Relaxed surfaces of GeZr2Al5 (Cmmm)

Miller indices refer to the conventional cell with roughly a = 9.1 Å, b = 5.5 Å, c = 5.5 Å. A slab's termination, or an adsorbate's site, needn't be the most stable one. Unless it was free, the lattice is the bulk crystal's, which may come from another functional.

A (110) slab (15 Al, 3 Ge and 6 Zr atoms), relaxed in r2SCAN with the first 8 atoms held:
24
Lattice="5.3114 0 0 0 5.5314 0 0 0 26.8016" pbc="T T F"
Zr 1.438 0 12.221
Al 4.094 1.393 12.221
Al 1.438 2.766 12.221
Al 4.094 4.139 12.221
Ge 2.877 0 14.581
Al 0.221 1.393 14.581
Zr 2.877 2.766 14.581
Al 0.221 4.139 14.581
Al 1.241 1.323 7.492
Al 3.585 2.766 7.465
Al 1.241 4.208 7.492
Zr 3.939 0 7.621
Ge 0.145 0 9.818
Zr 5.306 2.766 9.778
Al 2.678 1.383 9.87
Al 2.678 4.148 9.87
Zr 4.29 0 16.938
Al 1.608 1.384 16.974
Al 4.3 2.766 16.965
Al 1.608 4.148 16.974
Al 3.101 1.421 19.24
Al 3.101 4.111 19.24
Zr 0.4 2.766 19.347
Ge 0.23 0 19.674

A (111) slab (30 Al, 6 Ge and 12 Zr atoms), relaxed in r2SCAN:
48
Lattice="7.8203 0 0 3.9079 9.8779 0 0 0 25.7722" pbc="T T F"
Al 5.86 5.709 7.704
Ge 7.83 0.923 7.818
Al 7.907 7.068 8.417
Al 5.739 2.096 8.477
Al 2.062 2.217 8.474
Al 3.839 7.022 8.548
Zr 5.816 9.076 9.218
Zr 7.731 4.113 9.26
Zr 4.008 4.159 9.321
Zr 9.808 9.097 9.293
Al 9.744 6.159 10.144
Al 3.877 1.235 10.162
Al 7.85 1.267 10.341
Al 5.89 6.27 10.281
Ge 7.809 8.319 11.007
Ge 5.879 3.342 11.084
Al 1.954 3.431 11.053
Al 3.917 8.323 11.091
Al 1.977 0.503 11.982
Al 5.852 0.51 11.991
Al 3.888 5.489 11.967
Al 7.838 5.451 11.994
Zr 3.912 2.617 12.886
Zr 7.823 2.617 12.886
Zr 5.866 7.556 12.886
Zr 9.776 7.556 12.886
Al 1.973 4.725 13.781
Al 5.848 4.731 13.791
Al 7.845 9.623 13.805
Al 3.894 9.661 13.778
Al 5.87 1.803 14.719
Ge 1.946 1.892 14.689
Al 7.815 6.789 14.681
Ge 3.924 6.794 14.765
Al 7.795 3.967 15.431
Al 5.843 8.842 15.491
Al 3.948 4 15.61
Al 9.809 8.954 15.628
Zr 3.817 1.076 16.451
Zr 7.915 1.122 16.512
Zr 9.745 6.015 16.48
Zr 5.916 6.037 16.554
Al 7.894 8.09 17.224
Al 5.762 3.017 17.298
Al 2.086 3.138 17.296
Al 3.826 8.045 17.355
Ge 7.815 4.312 17.954
Al 5.872 9.403 18.068
